Relaxed structures from a DFT study of an O vacancy near the interface of Al2O3 on GaN(0001)

They can include metastable forms and reference structures, such as a clean host or a free molecule. Learned potentials proposed many of the starting structures, and made any amorphous part.

A reaction's end (Al52Ga75H5N75O78, charge +1), relaxed in r2SCAN:
285
Lattice="11.4785 0 0 -0.4415 11.47 0 -0.3313 -0.3754 23.6772" pbc="T T T"
N 7.86 5.499 0.037
N 0.797 10.092 0.04
N 8.738 2.459 0.115
N 2.524 4.007 0.09
N 10.955 4.787 0.134
N 6.538 0.175 0.239
N 0.337 1.691 0.199
N 4.751 6.266 0.166
N 6.962 8.557 0.154
N 3.905 9.366 0.195
N 1.684 7.063 0.256
N 10.046 7.835 0.291
N 9.156 10.893 0.289
Ga 5.16 1.488 0.682
Ga 2.159 2.195 0.713
Ga 7.353 3.74 0.681
Ga 10.473 3.009 0.778
Ga 4.314 4.469 0.757
Ga 1.225 5.245 0.813
Ga 9.574 6.007 0.807
Ga 6.556 6.753 0.777
Ga 3.482 7.573 0.823
Ga 0.343 8.36 0.837
Ga 5.669 9.831 0.835
Ga 2.546 10.63 0.754
Ga 10.967 11.339 0.806
Ga 8.299 0.734 0.858
Ga 8.684 9.086 0.889
N 5.182 1.445 2.673
N 2.109 2.203 2.683
N 10.496 2.973 2.73
N 7.392 3.731 2.682
N 4.305 4.491 2.72
N 6.527 6.789 2.738
N 2.538 10.623 2.718
N 10.95 11.375 2.748
N 8.283 0.694 2.785
N 1.224 5.264 2.753
N 9.606 6.017 2.757
N 3.435 7.564 2.761
N 0.35 8.332 2.772
N 8.718 9.092 2.813
N 5.645 9.857 2.771
Ga 5.636 3.217 3.342
Ga 6.503 0.186 3.376
Ga 3.429 0.937 3.351
Ga 0.349 1.699 3.365
Ga 8.72 2.486 3.379
Ga 2.546 3.978 3.368
Ga 10.936 4.751 3.391
Ga 7.835 5.5 3.368
Ga 4.759 6.274 3.364
Ga 1.669 7.046 3.397
Ga 10.054 7.804 3.394
Ga 6.951 8.57 3.414
Ga 3.866 9.358 3.379
Ga 0.792 10.113 3.407
Ga 9.173 10.886 3.404
N 6.508 0.179 5.329
N 3.418 0.933 5.315
N 0.34 1.691 5.325
N 8.729 2.467 5.34
N 5.635 3.222 5.307
N 2.535 3.982 5.331
N 10.934 4.748 5.346
N 7.838 5.514 5.325
N 4.751 6.288 5.321
N 1.656 7.04 5.346
N 10.053 7.805 5.346
N 3.86 9.355 5.334
N 6.955 8.587 5.36
N 0.777 10.103 5.353
N 9.172 10.88 5.354
Ga 4.31 4.499 5.937
Ga 11.38 -0.088 5.99
Ga 8.275 0.677 5.973
Ga 5.179 1.445 5.959
Ga 2.098 2.198 5.977
Ga 10.499 2.962 5.979
Ga 7.396 3.735 5.963
Ga 1.216 5.258 5.987
Ga 9.602 6.021 5.969
Ga 6.52 6.794 5.959
Ga 3.423 7.565 5.953
Ga 0.335 8.317 5.988
Ga 8.736 9.089 5.979
Ga 5.625 9.87 5.974
Ga 2.537 10.625 5.981
N -0.091 -0.104 7.948
N 8.27 0.662 7.935
N 5.165 1.447 7.914
N 2.088 2.194 7.944
N 10.505 2.95 7.943
N 7.399 3.734 7.923
N 4.309 4.511 7.89
N 9.595 6.015 7.925
N 6.526 6.813 7.91
N 3.411 7.57 7.905
N 0.334 8.306 7.945
N 8.751 9.085 7.933
N 5.616 9.883 7.931
N 2.523 10.623 7.937
N 1.205 5.256 7.963
Ga 8.729 2.444 8.542
Ga 5.622 3.226 8.52
Ga 2.56 3.979 8.535
Ga 4.751 6.308 8.498
Ga 6.965 8.616 8.523
Ga 6.491 0.202 8.589
Ga 3.415 0.924 8.585
Ga 0.332 1.661 8.611
Ga 10.895 4.745 8.579
Ga 7.83 5.528 8.558
Ga 1.665 7.052 8.575
Ga 10.053 7.784 8.584
Ga 3.848 9.35 8.552
Ga 0.774 10.077 8.606
Ga 9.178 10.874 8.579
N 4.757 6.34 10.432
N 8.734 2.442 10.485
N 5.616 3.243 10.468
N 2.594 3.977 10.5
N 7.796 5.532 10.53
N 10.052 7.748 10.543
N 6.972 8.665 10.462
N 3.833 9.352 10.501
N 9.195 10.882 10.529
N 6.447 0.256 10.568
N 3.386 0.918 10.557
N 0.324 1.623 10.604
N 10.868 4.74 10.565
N 1.679 7.023 10.563
N 0.783 10.012 10.573
Ga 7.395 3.713 11.031
Ga 1.216 5.212 11.01
Ga 10.474 2.921 11.132
Ga 4.363 4.571 11.056
Ga 6.496 6.87 11.074
Ga 3.454 7.572 11.14
Ga 8.759 9.106 11.093
Ga 5.608 9.907 11.081
Ga 8.268 0.664 11.193
Ga 5.09 1.539 11.216
Ga 2.091 2.21 11.152
Ga 0.32 8.231 11.247
Ga 2.517 10.596 11.197
Ga 9.525 6.015 11.271
Ga -0.53 11.264 11.284
H 8.326 0.608 12.728
O 6.547 7.398 12.847
H 3.683 7.489 12.766
O 7.353 3.323 12.865
O 4.883 4.849 12.869
O 1.159 5.013 12.852
O 9.058 8.954 12.926
O 5.271 9.919 12.901
O 1.838 2.417 12.986
O 4.616 2.122 13.055
O 10.438 2.988 13.079
O 9.016 6.116 13.136
O -0.265 10.698 13.081
O 2.544 10.801 13.085
O 0.221 7.84 13.163
Al 5.713 3.385 13.703
Al 8.144 7.653 13.664
Al 0.575 3.549 13.782
Al 8.793 2.886 13.866
Al 0.842 6.366 13.937
Al 5.4 8.397 13.912
Al 4.116 10.839 13.991
Al 10.563 9.191 14.064
Al 4.064 5.666 14.22
Al 3.018 2.385 14.336
Al 1.115 11.135 14.268
O 8.674 1.34 14.76
O -0.278 5.216 14.827
O 2.449 6.267 14.757
Al 9.342 5.727 14.918
O 6.98 8.616 14.883
O 5.585 0.433 14.958
O 4.109 3.943 14.988
O 5.075 6.865 14.995
O 4.234 9.362 15.001
O 0.451 0.797 15.145
O 9.637 7.623 15.101
O 3.141 0.747 15.152
O 6.587 2.987 15.239
O 8.95 4.01 15.165
O 0.716 9.635 15.221
O 9.458 10.251 15.214
O 1.497 3.121 15.297
Al 10.179 0.506 15.367
Al 7.046 1.16 15.575
O 7.504 5.93 15.635
Al 7.998 9.634 15.966
Al 6.523 7.307 16.166
Al 7.456 4.214 16.296
Al 4.538 0.842 16.472
Al 2.382 6.535 16.53
Al 0.704 2.005 16.587
Al -0.165 5.086 16.635
O 7.275 11.084 16.558
Al 4.06 9.155 16.71
O 10.383 1.464 16.818
Al 4.352 4.024 16.775
O 9.709 5.816 16.933
O 0.702 6.55 16.875
O 2.565 8.244 16.867
Al 0.96 9.135 16.889
Al 9.635 7.603 17.044
O 7.972 8.252 17.093
O 6.17 1.429 17.182
O 3.848 2.398 17.205
O 5.315 8.019 17.347
O 5.935 4.563 17.395
O 3.219 5.268 17.419
O 10.75 8.936 17.427
O 3.994 10.771 17.449
O 0.06 3.57 17.464
O 8.516 3.81 17.76
Al 9.583 2.454 18.003
Al 7.167 0.366 18.075
O 1.572 1.406 18.084
O 1.551 9.88 18.469
O 8.518 1.193 18.737
Al 9.062 5.354 18.694
Al 3.285 2.317 18.903
O 9.703 7.214 18.975
Al 5.072 7.68 19.083
Al 10.283 9.342 19.116
Al 1.549 0.002 19.205
Al 5.894 4.645 19.242
O 2.146 3.688 19.321
O 5.918 10.806 19.25
O -0.619 11.055 19.3
Al 0.327 3.493 19.369
O 10.728 4.972 19.397
Al 2.925 5.333 19.395
O 4.644 6.018 19.438
O 1.674 6.657 19.448
O 3.749 8.832 19.394
O 8.688 10.136 19.352
Al 4.104 10.674 19.372
O 10.588 2.215 19.477
O 3.409 0.621 19.588
O 4.795 3.268 19.643
Al 1.942 8.464 19.642
Al 9.874 0.527 19.686
O 7.55 5.206 19.709
Al -0.196 6.675 19.808
O 6.505 8.105 19.934
Al 7.123 9.697 19.874
O 0.111 8.513 20.065
O 1.588 -0.267 21.134
O 6.733 2.094 21.333
O 0.544 3.644 21.298
O 3.04 5.139 21.307
O 3.978 10.629 21.324
O 9.328 0.642 21.412
O 5.805 4.771 21.505
O 10.773 6.314 21.541
O 2.042 8.664 21.461
O 3.408 2.292 21.567
Al 5.232 2.932 21.553
O 8.972 3.859 21.581
O 7.248 9.766 21.64
Al 3.167 0.469 21.692
Al 7.61 5.134 21.658
O 8.021 6.927 21.726
O 4.827 7.651 21.734
O 10.032 9.271 21.738
Al 0.48 9.605 21.772
Al 8.344 2.14 21.907
Al 2.236 3.645 21.883
Al 10.614 4.518 21.935
Al 6.633 8.077 21.897
Al 4.478 5.9 21.983
Al 3.663 9.012 22.023
Al 9.63 7.531 22.143
Al 8.77 10.488 22.149
H 6.244 -0.23 22.895
H -0.015 1.294 22.855
H 1.351 6.71 22.913
N 3.093 0.513 23.66
N 5.262 2.868 23.651

A reaction's end (Al52Ga75H5N75O78, charge +1), relaxed in r2SCAN:
285
Lattice="11.4785 0 0 -0.4415 11.47 0 -0.3313 -0.3754 23.6772" pbc="T T T"
N 7.859 5.496 0.031
N 0.796 10.082 0.033
N 8.738 2.455 0.109
N 2.524 4.005 0.088
N 10.952 4.783 0.13
N 6.96 8.549 0.145
N 6.538 0.168 0.231
N 0.336 1.684 0.192
N 4.746 6.263 0.172
N 3.904 9.358 0.194
N 1.681 7.057 0.254
N 10.042 7.828 0.289
N 9.154 10.883 0.285
Ga 5.16 1.481 0.679
Ga 2.156 2.19 0.709
Ga 7.353 3.736 0.677
Ga 2.544 10.624 0.75
Ga 10.473 3.002 0.775
Ga 4.312 4.465 0.76
Ga 1.221 5.24 0.814
Ga 9.571 6 0.809
Ga 6.555 6.747 0.778
Ga 3.476 7.567 0.828
Ga 0.339 8.352 0.837
Ga 5.67 9.824 0.833
Ga 10.967 11.332 0.801
Ga 8.299 0.728 0.853
Ga 8.681 9.078 0.889
N 5.181 1.435 2.666
N 2.109 2.194 2.675
N 10.497 2.965 2.722
N 7.39 3.723 2.673
N 4.303 4.482 2.716
N 6.526 6.78 2.733
N 2.536 10.614 2.708
N 10.951 11.366 2.74
N 8.283 0.685 2.778
N 1.222 5.255 2.75
N 9.605 6.007 2.754
N 3.431 7.554 2.759
N 0.348 8.323 2.77
N 8.717 9.082 2.809
N 5.644 9.846 2.764
Ga 3.427 0.926 3.347
Ga 5.636 3.208 3.338
Ga 6.503 0.176 3.371
Ga 0.348 1.689 3.361
Ga 8.72 2.478 3.372
Ga 2.545 3.968 3.366
Ga 10.935 4.741 3.392
Ga 7.833 5.491 3.366
Ga 4.758 6.264 3.364
Ga 1.667 7.036 3.399
Ga 10.053 7.795 3.394
Ga 6.95 8.56 3.412
Ga 3.864 9.348 3.375
Ga 0.793 10.104 3.407
Ga 9.175 10.876 3.398
N 6.508 0.163 5.321
N 3.415 0.915 5.307
N 0.338 1.681 5.317
N 8.73 2.459 5.327
N 5.635 3.211 5.298
N 2.533 3.968 5.324
N 10.932 4.735 5.344
N 7.837 5.502 5.317
N 4.751 6.274 5.315
N 1.655 7.027 5.344
N 10.052 7.793 5.343
N 3.857 9.339 5.323
N 9.178 10.867 5.344
N 6.955 8.574 5.353
N 0.78 10.091 5.351
Ga 5.176 1.432 5.945
Ga 4.307 4.487 5.935
Ga 8.281 0.668 5.955
Ga 2.096 2.183 5.972
Ga 10.499 2.949 5.979
Ga 7.396 3.724 5.957
Ga 1.215 5.245 5.988
Ga 9.599 6.009 5.968
Ga 6.519 6.78 5.957
Ga 3.423 7.551 5.955
Ga 0.336 8.305 5.988
Ga 8.735 9.079 5.972
Ga 5.618 9.85 5.968
Ga 2.542 10.606 5.987
Ga 10.943 11.372 5.989
N -0.083 -0.11 7.946
N 8.284 0.655 7.906
N 5.162 1.429 7.891
N 2.087 2.175 7.934
N 10.505 2.935 7.944
N 7.399 3.723 7.913
N 4.304 4.495 7.884
N 9.589 6.002 7.923
N 6.526 6.798 7.902
N 3.413 7.546 7.898
N 0.334 8.293 7.94
N 8.751 9.078 7.924
N 5.605 9.851 7.92
N 2.533 10.592 7.944
N 1.203 5.239 7.959
Ga 6.503 0.178 8.529
Ga 8.724 2.434 8.54
Ga 5.62 3.208 8.502
Ga 2.555 3.957 8.532
Ga 4.75 6.292 8.507
Ga 6.966 8.6 8.511
Ga 3.412 0.904 8.576
Ga 0.339 1.654 8.621
Ga 10.892 4.732 8.574
Ga 7.822 5.514 8.562
Ga 1.672 7.037 8.58
Ga 10.052 7.773 8.573
Ga 3.844 9.305 8.59
Ga 0.777 10.064 8.604
Ga 9.183 10.869 8.566
N 5.614 3.208 10.442
N 4.772 6.304 10.429
N 6.487 0.22 10.467
N 3.39 0.894 10.537
N 8.722 2.438 10.484
N 2.581 3.95 10.499
N 7.784 5.525 10.54
N 1.67 7.006 10.543
N 10.042 7.743 10.533
N 6.978 8.659 10.451
N 9.207 10.883 10.515
N 0.335 1.627 10.627
N 10.854 4.728 10.56
N 3.83 9.278 10.554
N 0.781 10.004 10.57
Ga 7.372 3.701 11.047
Ga 4.364 4.529 11.023
Ga 1.208 5.203 10.985
Ga 5.603 9.91 11.033
Ga 5.151 1.461 11.131
Ga 10.458 2.913 11.134
Ga 6.487 6.882 11.07
Ga 8.764 9.111 11.071
Ga 8.264 0.65 11.172
Ga 2.113 2.188 11.193
Ga 9.515 6.011 11.249
Ga 0.324 8.217 11.209
Ga 2.526 10.567 11.195
Ga 3.446 7.475 11.345
Ga -0.521 11.265 11.275
H 8.283 0.595 12.708
O 1.11 5.029 12.835
O 7.282 3.341 12.873
O 4.731 4.71 12.903
O 6.527 7.512 12.861
O 9.059 8.998 12.918
O 5.335 10.162 12.865
O 4.888 1.687 12.987
O 1.848 2.451 13.051
O 10.387 3.008 13.088
O 8.985 6.155 13.129
O 0.187 7.869 13.142
O -0.265 10.738 13.089
O 2.535 10.851 13.065
Al 3.869 6.148 13.547
Al 8.155 7.698 13.649
Al 5.585 3.217 13.748
Al 0.507 3.59 13.77
Al 8.71 2.918 13.879
Al 0.808 6.399 13.9
Al 5.495 8.705 13.866
Al 4.143 11.226 13.874
Al 10.575 9.23 14.032
Al 1.141 11.124 14.263
Al 2.789 2.392 14.569
O 2.437 6.312 14.701
O 8.689 1.356 14.761
O -0.304 5.257 14.811
O 4.95 7.002 14.799
Al 9.332 5.765 14.896
O 7.01 8.699 14.921
O 4.134 3.492 14.984
O 4.274 9.5 14.957
O 5.626 0.459 15.11
O 9.616 7.642 15.104
O 3.147 0.727 15.157
O 0.487 0.797 15.185
O 6.661 2.976 15.233
O 8.931 4.068 15.158
O 0.723 9.624 15.202
O 9.492 10.286 15.206
Al 10.202 0.543 15.338
H 4.235 7.388 15.32
O 1.341 3.175 15.368
Al 7.09 1.207 15.652
O 7.437 5.989 15.656
Al 8.055 9.723 15.998
Al 7.438 4.239 16.29
Al 6.678 7.444 16.252
Al 4.569 0.884 16.536
Al 2.351 6.496 16.49
Al -0.194 5.067 16.616
O 7.321 11.142 16.628
Al 0.632 1.99 16.66
Al 4.333 3.958 16.698
Al 4.056 9.261 16.664
O 10.346 1.452 16.834
O 2.608 8.229 16.786
O 9.689 5.831 16.93
O 0.685 6.53 16.873
Al 0.983 9.136 16.868
Al 9.684 7.614 17.041
O 8.031 8.328 17.123
O 6.194 1.494 17.267
O 3.814 2.373 17.289
O 3.216 5.232 17.336
O 5.306 8.032 17.264
O 5.903 4.525 17.357
O 10.778 8.948 17.423
O -0.022 3.568 17.504
O 3.998 10.808 17.492
O 8.509 3.822 17.756
Al 9.589 2.477 18.032
Al 7.176 0.414 18.143
O 1.526 1.401 18.116
O 1.57 9.867 18.448
Al 9.054 5.359 18.692
O 8.527 1.23 18.801
Al 3.306 2.333 18.985
O 9.717 7.236 18.968
Al 5.062 7.68 19.033
Al 10.284 9.334 19.12
Al 1.55 -0.011 19.208
Al 5.886 4.637 19.194
O 2.138 3.704 19.311
O 8.69 10.14 19.346
O 5.923 10.812 19.274
O -0.614 11.041 19.309
Al 0.321 3.503 19.395
O 10.71 4.983 19.418
Al 2.926 5.335 19.377
O 4.637 6.015 19.369
O 1.679 6.658 19.422
O 3.754 8.829 19.368
Al 4.111 10.675 19.395
O 10.602 2.213 19.506
O 3.4 0.613 19.611
Al 1.95 8.462 19.639
Al 9.891 0.528 19.704
O 4.805 3.276 19.672
O 7.53 5.215 19.687
Al -0.193 6.68 19.812
O 6.499 8.098 19.883
Al 7.128 9.687 19.865
O 0.125 8.514 20.064
O 1.589 -0.286 21.135
O 6.733 2.095 21.333
O 0.547 3.664 21.302
O 3.046 5.148 21.293
O 3.979 10.617 21.326
O 9.333 0.633 21.424
O 3.391 2.297 21.543
O 5.801 4.785 21.514
O 10.779 6.324 21.545
O 2.053 8.649 21.455
Al 5.24 2.945 21.563
O 8.967 3.863 21.571
O 7.251 9.744 21.628
Al 3.162 0.463 21.689
Al 7.601 5.132 21.653
O 8.02 6.923 21.707
O 4.832 7.644 21.718
O 10.03 9.262 21.727
Al 0.483 9.59 21.771
Al 8.346 2.137 21.902
Al 2.236 3.659 21.888
Al 10.607 4.527 21.936
Al 6.631 8.065 21.891
Al 4.476 5.9 21.997
Al 3.667 9.002 22.028
Al 9.626 7.528 22.145
Al 8.768 10.476 22.148
H -0.018 1.285 22.848
H 6.242 -0.236 22.887
H 1.347 6.705 22.91
N 5.257 2.865 23.643
N 3.093 0.509 23.651

A reaction's end (Al52Ga75H5N75O78, charge +1), relaxed in HSE06:
285
Lattice="11.4785 0 0 -0.4415 11.47 0 -0.3313 -0.3754 23.6772" pbc="T T T"
N 7.859 5.5 0.042
N 0.796 10.093 0.044
N 8.738 2.459 0.123
N 2.523 4.007 0.088
N 10.956 4.787 0.136
N 6.537 0.175 0.245
N 0.336 1.691 0.207
N 4.75 6.268 0.169
N 6.96 8.559 0.157
N 3.903 9.367 0.193
N 1.682 7.064 0.262
N 10.046 7.835 0.291
N 9.157 10.894 0.287
Ga 5.159 1.488 0.685
Ga 2.158 2.197 0.715
Ga 7.352 3.741 0.683
Ga 10.473 3.01 0.783
Ga 4.312 4.472 0.756
Ga 1.225 5.245 0.814
Ga 9.574 6.008 0.806
Ga 6.555 6.754 0.777
Ga 3.48 7.574 0.825
Ga 0.341 8.36 0.839
Ga 5.666 9.831 0.837
Ga 2.545 10.63 0.754
Ga 10.966 11.34 0.809
Ga 8.298 0.732 0.861
Ga 8.684 9.087 0.887
N 5.181 1.446 2.676
N 2.109 2.204 2.685
N 10.495 2.974 2.734
N 7.39 3.732 2.684
N 4.303 4.493 2.72
N 6.526 6.79 2.738
N 2.537 10.624 2.718
N 8.283 0.694 2.788
N 1.224 5.265 2.754
N 9.606 6.018 2.757
N 3.434 7.565 2.763
N 0.348 8.333 2.774
N 8.717 9.093 2.812
N 5.643 9.857 2.772
N 10.949 11.376 2.751
Ga 5.635 3.218 3.342
Ga 6.502 0.187 3.377
Ga 3.428 0.938 3.352
Ga 0.349 1.7 3.366
Ga 8.719 2.486 3.38
Ga 2.546 3.979 3.369
Ga 10.935 4.753 3.391
Ga 7.834 5.502 3.368
Ga 4.758 6.275 3.364
Ga 1.668 7.047 3.398
Ga 10.052 7.806 3.394
Ga 6.95 8.571 3.413
Ga 3.865 9.359 3.381
Ga 0.791 10.114 3.408
Ga 9.172 10.886 3.405
N 6.507 0.18 5.33
N 3.417 0.934 5.316
N 0.339 1.692 5.326
N 8.727 2.468 5.34
N 5.634 3.223 5.308
N 2.534 3.983 5.332
N 10.933 4.749 5.346
N 7.838 5.516 5.324
N 4.75 6.289 5.322
N 1.655 7.042 5.347
N 10.052 7.807 5.346
N 3.859 9.356 5.335
N 6.954 8.588 5.359
N 0.777 10.104 5.354
N 9.171 10.881 5.356
Ga 4.309 4.5 5.936
Ga 11.38 -0.087 5.99
Ga 8.274 0.678 5.973
Ga 5.179 1.446 5.959
Ga 2.097 2.199 5.977
Ga 10.498 2.963 5.977
Ga 7.395 3.737 5.961
Ga 1.215 5.26 5.986
Ga 9.601 6.023 5.969
Ga 6.52 6.796 5.958
Ga 3.422 7.566 5.954
Ga 0.334 8.319 5.987
Ga 8.734 9.09 5.978
Ga 5.624 9.871 5.973
Ga 2.536 10.627 5.981
N -0.092 -0.102 7.948
N 8.269 0.665 7.935
N 5.164 1.448 7.915
N 2.088 2.196 7.945
N 10.505 2.952 7.941
N 7.397 3.737 7.92
N 4.308 4.513 7.89
N 9.594 6.017 7.924
N 6.525 6.815 7.909
N 3.411 7.571 7.906
N 0.333 8.308 7.944
N 8.749 9.087 7.933
N 5.615 9.884 7.931
N 2.522 10.624 7.937
N 1.204 5.258 7.962
Ga 8.728 2.449 8.537
Ga 5.62 3.228 8.517
Ga 2.558 3.981 8.534
Ga 4.751 6.309 8.497
Ga 6.964 8.617 8.523
Ga 6.49 0.203 8.588
Ga 3.413 0.926 8.584
Ga 0.331 1.663 8.609
Ga 10.895 4.747 8.577
Ga 7.829 5.53 8.557
Ga 1.663 7.053 8.573
Ga 10.052 7.786 8.582
Ga 3.847 9.352 8.551
Ga 0.773 10.078 8.606
Ga 9.177 10.875 8.577
N 4.759 6.339 10.432
N 8.734 2.451 10.478
N 5.614 3.245 10.465
N 2.592 3.98 10.498
N 7.795 5.534 10.529
N 10.051 7.75 10.541
N 6.971 8.669 10.461
N 3.832 9.354 10.5
N 9.195 10.883 10.528
N 6.446 0.257 10.568
N 3.385 0.919 10.556
N 0.322 1.625 10.603
N 10.867 4.743 10.563
N 1.678 7.024 10.56
N 0.783 10.012 10.574
Ga 7.393 3.715 11.029
Ga 1.213 5.214 11.009
Ga 2.09 2.213 11.149
Ga 10.473 2.925 11.13
Ga 4.362 4.571 11.056
Ga 6.496 6.874 11.073
Ga 3.454 7.572 11.132
Ga 8.759 9.107 11.091
Ga 5.605 9.908 11.082
Ga 8.269 0.672 11.18
Ga 5.09 1.541 11.21
Ga 0.319 8.23 11.245
Ga 2.516 10.598 11.198
Ga 9.523 6.018 11.267
Ga -0.529 11.264 11.281
H 8.341 0.644 12.721
O 6.55 7.404 12.845
H 3.682 7.483 12.764
O 7.35 3.323 12.862
O 4.874 4.84 12.873
O 1.149 5.014 12.851
O 9.06 8.952 12.924
O 5.261 9.916 12.901
O 1.843 2.425 12.982
O 4.62 2.116 13.051
O 10.437 2.989 13.078
O 9.016 6.122 13.135
O -0.263 10.694 13.079
O 2.542 10.8 13.09
O 0.222 7.835 13.162
Al 5.711 3.377 13.701
Al 8.146 7.654 13.664
Al 0.576 3.547 13.778
Al 8.788 2.885 13.864
Al 0.841 6.363 13.94
Al 5.402 8.397 13.911
Al 4.112 10.837 13.996
Al 10.563 9.189 14.061
Al 4.069 5.66 14.225
Al 3.015 2.38 14.336
Al 1.11 11.12 14.27
O 8.678 1.34 14.76
O -0.279 5.218 14.83
O 2.452 6.26 14.756
Al 9.339 5.73 14.919
O 6.982 8.615 14.881
O 5.588 0.429 14.957
O 4.111 3.938 14.995
O 5.077 6.866 14.991
O 4.239 9.361 15.004
O 9.627 7.624 15.102
O 3.151 0.748 15.153
O 0.458 0.785 15.154
O 6.592 2.984 15.234
O 8.943 4.016 15.157
O 0.709 9.622 15.222
O 9.463 10.253 15.209
O 1.494 3.111 15.29
Al 10.184 0.507 15.367
Al 7.049 1.156 15.569
O 7.502 5.931 15.646
Al 8.006 9.629 15.956
Al 6.523 7.312 16.163
Al 7.457 4.214 16.294
Al 4.545 0.838 16.471
Al 2.387 6.53 16.528
O 7.284 11.08 16.548
Al 0.708 2.006 16.588
Al -0.164 5.092 16.635
Al 4.061 9.152 16.712
O 10.391 1.48 16.808
Al 4.354 4.017 16.781
O 9.71 5.814 16.93
O 0.706 6.558 16.863
O 2.568 8.239 16.863
Al 0.953 9.109 16.886
Al 9.626 7.598 17.048
O 7.968 8.257 17.09
O 6.178 1.418 17.175
O 3.855 2.391 17.215
O 5.314 8.015 17.349
O 5.936 4.551 17.4
O 3.22 5.264 17.42
O 10.743 8.928 17.43
O 0.078 3.58 17.462
O 3.998 10.767 17.451
O 8.522 3.809 17.756
Al 9.582 2.451 17.999
Al 7.173 0.353 18.063
O 1.571 1.411 18.093
O 1.54 9.869 18.464
O 8.525 1.181 18.725
Al 9.064 5.346 18.695
Al 3.285 2.316 18.91
O 9.698 7.197 18.971
Al 5.069 7.682 19.085
Al 10.292 9.352 19.115
Al 1.553 -0.003 19.202
Al 5.894 4.643 19.245
O 5.923 10.802 19.246
O 2.149 3.686 19.331
O -0.617 11.061 19.302
Al 0.329 3.491 19.363
O 10.73 4.968 19.396
Al 2.927 5.332 19.398
O 4.645 6.018 19.437
O 1.671 6.656 19.448
O 3.744 8.832 19.394
O 8.696 10.133 19.368
Al 4.106 10.671 19.37
O 10.584 2.219 19.471
O 3.407 0.615 19.587
Al 1.935 8.462 19.642
Al 9.875 0.53 19.689
O 4.794 3.271 19.651
O 7.551 5.196 19.712
Al -0.203 6.671 19.805
O 6.497 8.112 19.941
Al 7.126 9.697 19.879
O 0.104 8.507 20.066
O 1.59 -0.272 21.132
O 6.734 2.108 21.344
O 0.544 3.645 21.298
O 3.044 5.138 21.308
O 3.975 10.627 21.321
O 9.324 0.645 21.412
O 5.805 4.775 21.509
O 10.765 6.311 21.539
O 2.037 8.663 21.459
O 3.408 2.288 21.567
Al 5.231 2.939 21.559
O 8.972 3.859 21.591
O 7.252 9.763 21.643
Al 3.166 0.465 21.692
Al 7.61 5.132 21.662
O 8.017 6.927 21.729
O 4.825 7.651 21.737
O 10.037 9.271 21.745
Al 0.481 9.606 21.777
Al 8.342 2.144 21.917
Al 2.237 3.644 21.878
Al 10.614 4.518 21.936
Al 6.631 8.077 21.9
Al 4.479 5.901 21.985
Al 3.658 9.012 22.019
Al 9.628 7.53 22.143
Al 8.774 10.487 22.146
H 6.243 -0.232 22.903
H -0.018 1.295 22.866
H 1.348 6.712 22.921
N 3.092 0.514 23.663
N 5.26 2.869 23.658
